Relaxed structures: P-62m TaN(10-10) on Pnma Ru4Si3(001)

4 cells of TaN(10-10) on 3 of Ru4Si3(001), with [1-210] along [100]; the film is strained by +3.5% and −0.4% in the plane and −0.8% along its normal. The learned potential PET-MAD placed the film on the substrate, for up to three pairs of terminations. DFT then relaxed up to 6 Å on each side of the interface, with the rest of the substrate held and the rest of the film rigid, and the same atoms of each slab alone.

The interface (36 N, 48 Ru, 36 Si and 36 Ta atoms), relaxed in r2SCAN+rVV10:
156
Lattice="0 5.1723 0 -12.0214 0 0 0 0 43.2" pbc="T T F"
Ru -11.022 1.693 7.046
Ru -7.015 1.693 7.046
Ru -3.008 1.693 7.046
Si -11.018 4.391 7.019
Si -7.01 4.391 7.019
Si -3.003 4.391 7.019
Si -9.018 0.82 8.004
Si -5.011 0.82 8.004
Si -1.004 0.82 8.004
Ru -9.016 3.535 8.092
Ru -5.008 3.535 8.092
Ru -1.001 3.535 8.092
Si -11.02 2.562 9.252
Si -7.013 2.562 9.252
Si -3.005 2.562 9.252
Ru -11.021 5.17 9.368
Ru -7.014 5.17 9.368
Ru -3.006 5.17 9.368
Ru -9.015 1.77 10.308
Ru -5.008 1.77 10.308
Ru -1.001 1.77 10.308
Si -9.015 4.485 10.614
Si -5.008 4.485 10.614
Si -1 4.485 10.614
Ru -11.018 3.389 11.511
Ru -7.011 3.389 11.511
Ru -3.004 3.389 11.511
Ru -11.02 0.796 11.978
Ru -7.013 0.796 11.978
Ru -3.005 0.796 11.978
Si -9.016 1.945 12.77
Si -5.009 1.945 12.77
Si -1.002 1.945 12.77
Ru -9.016 4.352 13.207
Ru -5.009 4.352 13.207
Ru -1.002 4.352 13.207
Ru -11.02 2.539 14.189
Ru -7.013 2.539 14.189
Ru -3.005 2.539 14.189
Si -11.02 5.148 14.245
Si -7.013 5.148 14.245
Si -3.005 5.148 14.245
Si -9.016 3.367 15.438
Si -5.009 3.367 15.438
Si -1.002 3.367 15.438
Ru -9.016 0.896 15.507
Ru -5.009 0.896 15.507
Ru -1.002 0.896 15.507
Ru -11.02 4.276 16.523
Ru -7.013 4.276 16.523
Ru -3.005 4.276 16.523
Si -11.02 1.805 16.592
Si -7.013 1.805 16.592
Si -3.005 1.805 16.592
Si -9.016 0.079 17.736
Si -4.976 0.008 17.786
Si -1.035 0.008 17.786
Ru -9.016 2.613 17.812
Ru -4.998 2.651 17.826
Ru -1.013 2.651 17.826
Ru -11.069 0.817 18.823
Ru -6.963 0.816 18.823
Ru -3.005 0.841 18.856
Si -11.055 3.246 19.198
Si -6.977 3.246 19.198
Si -3.005 3.154 19.433
Ru -9.016 4.426 19.901
Ru -4.924 4.399 20.098
Ru -1.086 4.399 20.098
Ru -9.016 1.831 20.477
Ru -5.024 1.804 20.486
Ru -0.986 1.804 20.486
Si -3.005 0.491 21.385
Si -10.98 0.795 21.366
Si -7.052 0.795 21.366
Ru -10.917 3.63 21.614
Ru -7.114 3.63 21.614
Ru -3.005 3.25 22.053
Si -5.262 2.823 22.512
Si -0.749 2.823 22.512
Si -9.016 2.829 22.581
Ru -5.057 0.148 22.728
Ru -0.953 0.148 22.728
Ru -9.016 0.194 22.93
Ta -10.741 2.362 24.416
Ta -7.291 2.362 24.416
N -10.477 0.447 24.596
N -7.555 0.447 24.596
N -4.431 0.359 24.659
N -1.579 0.359 24.659
Ta -4.398 2.33 24.707
Ta -1.612 2.33 24.707
Ta -12.017 5.028 25.986
Ta -6.015 5.028 25.986
Ta -9.016 5.061 25.985
Ta -3.005 5.022 26.064
N -10.529 3.413 26.172
N -7.503 3.413 26.172
N -4.526 3.48 26.37
N -1.484 3.48 26.37
N -10.518 0.86 27.245
N -7.513 0.86 27.245
N -4.532 0.886 27.282
N -1.478 0.886 27.282
Ta -12.005 2.437 27.512
Ta -9.016 2.429 27.462
Ta -6.026 2.437 27.512
Ta -3.005 2.445 27.559
N -10.507 2.997 28.981
N -7.524 2.997 28.981
N -4.525 2.998 29.018
N -1.485 2.998 29.018
Ta -10.515 5.028 28.995
Ta -7.516 5.028 28.995
Ta -4.523 5.027 29.012
Ta -1.487 5.027 29.012
Ta -9.016 2.447 30.482
Ta -6.01 2.447 30.482
Ta -3.005 2.447 30.482
Ta 0 2.447 30.482
N -10.518 0.88 30.75
N -7.513 0.88 30.75
N -4.508 0.88 30.75
N -1.502 0.88 30.75
N -10.518 3.466 31.701
N -7.513 3.466 31.701
N -4.508 3.466 31.701
N -1.502 3.466 31.701
Ta -9.015 5.036 31.979
Ta -6.01 5.036 31.979
Ta -3.005 5.036 31.979
Ta 0.001 5.036 31.979
Ta -10.518 2.451 33.446
Ta -7.513 2.451 33.446
Ta -4.507 2.451 33.446
Ta -1.502 2.451 33.446
N -10.515 0.413 33.479
N -7.51 0.413 33.479
N -4.505 0.413 33.479
N -1.499 0.413 33.479
Ta -12.019 4.985 34.957
Ta -9.013 4.985 34.957
Ta -6.008 4.985 34.957
Ta -3.003 4.985 34.957
N -10.517 3.416 35.31
N -7.511 3.416 35.31
N -4.506 3.416 35.31
N -1.501 3.416 35.31
N -10.514 0.799 36.241
N -7.509 0.799 36.241
N -4.504 0.799 36.241
N -1.498 0.799 36.241
Ta -9.016 2.216 36.181
Ta -6.011 2.216 36.181
Ta -3.005 2.216 36.181
Ta 0 2.216 36.181

The strained slab of P-62m TaN(10-10) alone (36 N and 36 Ta atoms), relaxed in r2SCAN+rVV10:
72
Lattice="0 5.1723 0 -12.0214 0 0 0 0 25.6" pbc="T T F"
Ta -10.518 2.425 6.994
Ta -7.513 2.425 6.994
Ta -4.507 2.425 6.994
Ta -1.502 2.425 6.994
N -10.518 0.519 7.07
N -7.512 0.519 7.07
N -4.507 0.519 7.07
N -1.502 0.519 7.07
Ta -9.015 5.134 8.421
Ta -6.01 5.134 8.421
Ta -3.004 5.134 8.421
Ta 0.001 5.134 8.421
N -10.518 3.489 8.678
N -7.512 3.49 8.678
N -4.507 3.49 8.678
N -1.502 3.49 8.678
N -10.518 0.933 9.713
N -7.513 0.933 9.713
N -4.507 0.933 9.714
N -1.502 0.933 9.713
Ta -9.015 2.499 9.94
Ta -6.01 2.499 9.94
Ta -3.005 2.499 9.94
Ta 0.001 2.499 9.94
N -10.518 3.063 11.427
N -7.513 3.063 11.427
N -4.507 3.063 11.427
N -1.502 3.063 11.427
Ta -10.518 5.091 11.444
Ta -7.513 5.091 11.444
Ta -4.507 5.091 11.444
Ta -1.502 5.091 11.444
Ta -9.015 2.516 12.915
Ta -6.01 2.516 12.915
Ta -3.005 2.516 12.915
Ta 0.001 2.516 12.915
N -10.518 0.948 13.184
N -7.513 0.948 13.184
N -4.507 0.948 13.184
N -1.502 0.948 13.184
N -10.518 3.535 14.134
N -7.513 3.535 14.134
N -4.507 3.535 14.134
N -1.502 3.535 14.134
Ta -9.015 5.105 14.413
Ta -6.01 5.105 14.413
Ta -3.004 5.105 14.413
Ta 0.001 5.105 14.413
N -10.515 0.482 15.913
N -7.51 0.482 15.913
N -4.504 0.482 15.913
N -1.499 0.482 15.913
Ta -10.518 2.52 15.879
Ta -7.512 2.52 15.879
Ta -4.507 2.52 15.879
Ta -1.502 2.52 15.879
Ta -12.018 5.054 17.391
Ta -9.013 5.054 17.391
Ta -6.008 5.054 17.391
Ta -3.002 5.054 17.391
N -10.516 3.485 17.744
N -7.511 3.485 17.744
N -4.506 3.485 17.744
N -1.5 3.485 17.744
Ta -9.016 2.285 18.614
Ta -6.011 2.285 18.614
Ta -3.005 2.285 18.614
Ta 0 2.285 18.614
N -10.514 0.868 18.674
N -7.509 0.868 18.674
N -4.503 0.868 18.674
N -1.498 0.868 18.674

The interface (36 N, 48 Ru, 36 Si and 36 Ta atoms), relaxed in r2SCAN+rVV10:
156
Lattice="0 5.1723 0 -12.0214 0 0 0 0 43.2" pbc="T T F"
Ru -11.022 1.693 6.922
Ru -7.015 1.693 6.922
Ru -3.008 1.693 6.922
Si -11.018 4.391 6.896
Si -7.01 4.391 6.896
Si -3.003 4.391 6.896
Si -9.018 0.82 7.881
Si -5.011 0.82 7.881
Si -1.004 0.82 7.881
Ru -9.016 3.535 7.968
Ru -5.008 3.535 7.968
Ru -1.001 3.535 7.968
Si -11.02 2.562 9.129
Si -7.013 2.562 9.129
Si -3.005 2.562 9.129
Ru -11.021 5.17 9.244
Ru -7.014 5.17 9.244
Ru -3.006 5.17 9.244
Ru -9.015 1.77 10.184
Ru -5.008 1.77 10.184
Ru -1.001 1.77 10.184
Si -9.015 4.485 10.491
Si -5.008 4.485 10.491
Si -1 4.485 10.491
Ru -11.018 3.389 11.387
Ru -7.011 3.389 11.387
Ru -3.004 3.389 11.387
Ru -11.02 0.796 11.855
Ru -7.013 0.796 11.855
Ru -3.005 0.796 11.855
Si -9.016 1.945 12.646
Si -5.009 1.945 12.646
Si -1.002 1.945 12.646
Ru -9.016 4.352 13.084
Ru -5.009 4.352 13.084
Ru -1.002 4.352 13.084
Ru -11.02 2.539 14.065
Ru -7.013 2.539 14.065
Ru -3.005 2.539 14.065
Si -11.02 5.148 14.122
Si -7.013 5.148 14.122
Si -3.005 5.148 14.122
Si -9.016 3.367 15.315
Si -5.009 3.367 15.315
Si -1.002 3.367 15.315
Ru -9.016 0.896 15.384
Ru -5.009 0.896 15.384
Ru -1.002 0.896 15.384
Ru -11.02 4.276 16.4
Ru -7.013 4.276 16.4
Ru -3.005 4.276 16.4
Si -11.02 1.805 16.469
Si -7.013 1.805 16.469
Si -3.005 1.805 16.469
Si -9.016 0.038 17.635
Ru -9.016 2.609 17.694
Ru -5.003 2.64 17.709
Ru -1.008 2.639 17.709
Si -4.994 5.169 17.667
Si -1.016 5.17 17.667
Ru -11.044 0.812 18.694
Ru -6.988 0.814 18.693
Ru -3.006 0.832 18.705
Si -11.049 3.229 19.126
Si -6.983 3.227 19.128
Si -3.006 3.176 19.291
Ru -9.013 4.388 19.849
Ru -4.958 4.393 19.97
Ru -1.055 4.395 19.97
Ru -9.017 1.799 20.354
Ru -4.966 1.794 20.382
Ru -1.044 1.798 20.381
Si -3.005 0.523 21.219
Si -10.987 0.698 21.159
Si -7.048 0.688 21.153
Ru -10.952 3.529 21.581
Ru -7.079 3.52 21.587
Ru -3.005 3.443 21.887
Si -9.019 2.566 22.538
Si -5.169 2.565 22.508
Si -0.834 2.57 22.507
Ru -9.015 0.079 22.62
Ru -5.225 0.136 22.636
Ru -0.791 0.14 22.635
Ta -10.524 3.534 24.448
Ta -7.518 3.535 24.449
Ta -4.478 3.58 24.636
Ta -1.54 3.578 24.634
N -9.021 5.052 24.678
N -5.975 5.077 24.657
N -0.044 5.077 24.656
N -3.008 5.063 24.816
N -12.005 2.456 25.61
N -9.021 2.461 25.619
N -6.035 2.457 25.609
N -3.009 2.433 25.666
Ta -10.526 0.911 25.91
Ta -7.514 0.911 25.91
Ta -4.511 0.915 25.938
Ta -1.508 0.914 25.938
N -12.014 0.339 27.398
N -9.02 0.336 27.39
N -6.026 0.34 27.398
N -3.01 0.35 27.444
Ta -12.005 3.472 27.391
Ta -9.02 3.47 27.384
Ta -6.036 3.472 27.39
Ta -3.009 3.485 27.42
Ta -10.521 0.898 28.883
Ta -7.52 0.898 28.883
Ta -4.517 0.904 28.894
Ta -1.502 0.904 28.894
N -12.018 2.469 29.158
N -9.02 2.468 29.155
N -6.023 2.469 29.158
N -3.01 2.469 29.171
N -9.02 5.052 30.105
N -6.015 5.052 30.105
N -3.009 5.052 30.105
N -0.004 5.052 30.105
Ta -10.523 3.485 30.373
Ta -7.518 3.485 30.373
Ta -4.512 3.485 30.373
Ta -1.507 3.485 30.373
Ta -9.018 0.914 31.852
Ta -6.013 0.914 31.852
Ta -3.008 0.914 31.852
Ta -0.002 0.914 31.852
N -9.018 2.928 31.877
N -6.012 2.928 31.877
N -3.007 2.928 31.877
N -0.002 2.928 31.877
Ta -10.52 3.502 33.355
Ta -7.515 3.502 33.355
Ta -4.509 3.502 33.355
Ta -1.504 3.502 33.355
N -9.017 5.077 33.576
N -6.011 5.077 33.576
N -3.006 5.077 33.576
N 0 5.077 33.576
N -9.016 2.522 34.657
N -6.011 2.522 34.657
N -3.006 2.522 34.657
N 0 2.522 34.657
Ta -10.519 0.855 34.882
Ta -7.513 0.855 34.882
Ta -4.508 0.855 34.882
Ta -1.503 0.855 34.882
N -9.017 0.219 36.209
N -6.011 0.219 36.209
N -3.006 0.219 36.209
N -0.001 0.219 36.209
Ta -12.018 3.513 36.372
Ta -9.012 3.513 36.372
Ta -6.007 3.513 36.372
Ta -3.002 3.513 36.372

The strained slab of P-62m TaN(10-10) alone (36 N and 36 Ta atoms), relaxed in r2SCAN+rVV10:
72
Lattice="0 5.1723 0 -12.0214 0 0 0 0 25.6" pbc="T T F"
Ta -10.524 3.712 6.949
Ta -7.519 3.713 6.949
Ta -4.514 3.713 6.949
Ta -1.508 3.712 6.949
N -9.021 5.119 7.045
N -6.016 5.119 7.045
N -3.01 5.119 7.045
N -0.005 5.119 7.045
N -9.021 2.536 7.881
N -6.016 2.536 7.881
N -3.01 2.536 7.881
N -0.005 2.536 7.881
Ta -10.524 1.006 8.245
Ta -7.518 1.006 8.245
Ta -4.513 1.006 8.245
Ta -1.508 1.006 8.245
N -9.021 0.445 9.727
N -6.016 0.445 9.727
N -3.01 0.445 9.727
N -0.005 0.445 9.727
Ta -9.021 3.582 9.691
Ta -6.016 3.582 9.691
Ta -3.011 3.582 9.691
Ta -0.005 3.582 9.691
Ta -10.524 1.011 11.21
Ta -7.519 1.011 11.21
Ta -4.513 1.011 11.21
Ta -1.508 1.011 11.21
N -9.021 2.582 11.458
N -6.016 2.582 11.458
N -3.011 2.582 11.458
N -0.005 2.582 11.458
N -9.021 5.163 12.414
N -6.016 5.163 12.414
N -3.01 5.163 12.414
N -0.005 5.163 12.414
Ta -10.524 3.596 12.682
Ta -7.519 3.596 12.682
Ta -4.513 3.596 12.682
Ta -1.508 3.596 12.682
Ta -9.019 1.025 14.161
Ta -6.014 1.025 14.161
Ta -3.009 1.025 14.161
Ta -0.003 1.025 14.161
N -9.019 3.039 14.186
N -6.013 3.039 14.186
N -3.008 3.039 14.186
N -0.003 3.039 14.186
Ta -10.521 3.612 15.664
Ta -7.516 3.612 15.664
Ta -4.511 3.612 15.664
Ta -1.505 3.612 15.664
N -9.018 0.015 15.885
N -6.012 0.015 15.885
N -3.007 0.015 15.885
N -0.002 0.015 15.885
N -9.018 2.633 16.966
N -6.012 2.633 16.966
N -3.007 2.633 16.966
N -0.001 2.633 16.966
Ta -10.52 0.965 17.191
Ta -7.515 0.965 17.191
Ta -4.509 0.965 17.191
Ta -1.504 0.965 17.191
N -9.018 0.329 18.518
N -6.013 0.329 18.518
N -3.007 0.329 18.518
N -0.002 0.329 18.518
Ta -12.019 3.624 18.681
Ta -9.014 3.624 18.681
Ta -6.008 3.624 18.681
Ta -3.003 3.624 18.681

The interface (36 N, 48 Ru, 36 Si and 36 Ta atoms), relaxed in r2SCAN+rVV10:
156
Lattice="0 5.1723 0 -12.0214 0 0 0 0 43.2" pbc="T T F"
Si -11.018 2.55 6.964
Si -7.011 2.55 6.964
Si -3.004 2.55 6.964
Ru -11.015 5.031 7.063
Ru -7.008 5.031 7.063
Ru -3.001 5.031 7.063
Ru -9.013 1.786 7.883
Ru -5.006 1.786 7.883
Ru -0.999 1.786 7.883
Si -9.01 4.556 8.338
Si -5.003 4.556 8.338
Si -0.996 4.556 8.338
Ru -11.017 3.359 9.212
Ru -7.01 3.359 9.212
Ru -3.003 3.359 9.212
Ru -11.019 0.775 9.631
Ru -7.011 0.775 9.631
Ru -3.004 0.775 9.631
Si -9.013 1.975 10.338
Si -5.006 1.975 10.338
Si -0.999 1.975 10.338
Ru -9.016 4.358 10.841
Ru -5.009 4.358 10.841
Ru -1.002 4.358 10.841
Ru -11.02 2.539 11.831
Ru -7.013 2.539 11.831
Ru -3.005 2.539 11.831
Si -11.02 5.148 11.887
Si -7.013 5.148 11.887
Si -3.005 5.148 11.887
Ru -9.016 0.896 13.149
Ru -5.009 0.896 13.149
Ru -1.002 0.896 13.149
Si -9.016 3.367 13.081
Si -5.009 3.367 13.081
Si -1.002 3.367 13.081
Si -11.02 1.805 14.234
Si -7.013 1.805 14.234
Si -3.005 1.805 14.234
Ru -11.02 4.276 14.166
Ru -7.013 4.276 14.166
Ru -3.005 4.276 14.166
Si -9.016 0.025 15.428
Si -5.009 0.025 15.428
Si -1.002 0.025 15.428
Ru -9.016 2.633 15.484
Ru -5.009 2.633 15.484
Ru -1.002 2.633 15.484
Ru -11.02 0.82 16.466
Ru -7.013 0.82 16.466
Ru -3.005 0.82 16.466
Si -11.02 3.228 16.903
Si -7.013 3.228 16.903
Si -3.005 3.228 16.903
Ru -9.016 4.376 17.695
Ru -5.009 4.376 17.695
Ru -1.002 4.376 17.695
Ru -8.995 1.795 18.181
Ru -5.03 1.795 18.181
Ru -1.002 1.781 18.188
Si -7.012 0.562 18.923
Si -10.992 0.682 18.996
Si -3.032 0.681 18.996
Ru -10.984 3.433 19.363
Ru -3.04 3.433 19.363
Ru -7.012 3.362 19.487
Ru -1.001 0.014 20.386
Ru -8.986 0.061 20.397
Ru -5.038 0.061 20.396
Si -1.002 2.713 20.38
Si -8.989 2.58 20.486
Si -5.036 2.58 20.486
Ru -11.119 1.759 21.608
Ru -2.905 1.759 21.608
Si -11.077 4.374 21.596
Si -2.947 4.374 21.597
Si -7.012 4.286 21.752
Ru -7.012 1.613 22.055
Si -9.259 0.783 22.653
Si -4.765 0.783 22.653
Si -1.001 0.817 22.688
Ru -9.15 3.553 22.737
Ru -4.874 3.552 22.736
Ru -1.001 3.564 22.85
Ta -11.32 1.755 24.453
Ta -2.703 1.755 24.454
N -11.54 3.659 24.622
N -2.482 3.659 24.622
N -8.466 3.739 24.706
N -5.556 3.738 24.706
Ta -8.379 1.779 24.752
Ta -5.643 1.779 24.753
Ta -10.021 4.247 26.031
Ta -4.001 4.247 26.031
Ta -1 4.225 26.011
Ta -7.011 4.256 26.105
N -11.514 0.678 26.221
N -2.507 0.678 26.222
N -8.534 0.623 26.411
N -5.487 0.623 26.411
N -11.527 3.244 27.278
N -8.542 3.219 27.32
N -5.48 3.218 27.32
N -2.495 3.244 27.278
Ta -10.036 1.665 27.546
Ta -3.986 1.665 27.546
Ta -1 1.672 27.498
Ta -7.011 1.663 27.596
N -11.531 1.11 29.021
N -2.49 1.11 29.021
Ta -11.526 4.251 29.031
Ta -8.528 4.252 29.048
Ta -5.493 4.252 29.048
Ta -2.495 4.252 29.031
N -8.531 1.11 29.057
N -5.49 1.11 29.057
Ta -10.016 1.662 30.519
Ta -7.011 1.662 30.519
Ta -4.005 1.662 30.519
Ta -1 1.662 30.519
N -11.519 3.229 30.787
N -8.513 3.229 30.787
N -5.508 3.229 30.787
N -2.503 3.229 30.787
N -11.519 0.643 31.738
N -8.513 0.643 31.738
N -5.508 0.643 31.738
N -2.503 0.643 31.738
Ta -10.016 4.245 32.016
Ta -7.01 4.245 32.016
Ta -4.005 4.245 32.016
Ta -1 4.245 32.016
Ta -11.518 1.658 33.483
Ta -8.513 1.658 33.483
Ta -5.508 1.658 33.483
Ta -2.502 1.658 33.483
N -11.516 3.696 33.516
N -8.511 3.696 33.516
N -5.505 3.696 33.516
N -2.5 3.696 33.516
Ta -10.014 4.296 34.995
Ta -7.009 4.296 34.995
Ta -4.003 4.296 34.995
Ta -0.998 4.296 34.995
N -11.517 0.693 35.347
N -8.512 0.693 35.347
N -5.506 0.693 35.347
N -2.501 0.693 35.347
Ta -10.017 1.893 36.218
Ta -7.011 1.893 36.218
Ta -4.006 1.893 36.218
Ta -1 1.893 36.218
N -11.515 3.31 36.278
N -8.509 3.31 36.278
N -5.504 3.31 36.278
N -2.499 3.31 36.278
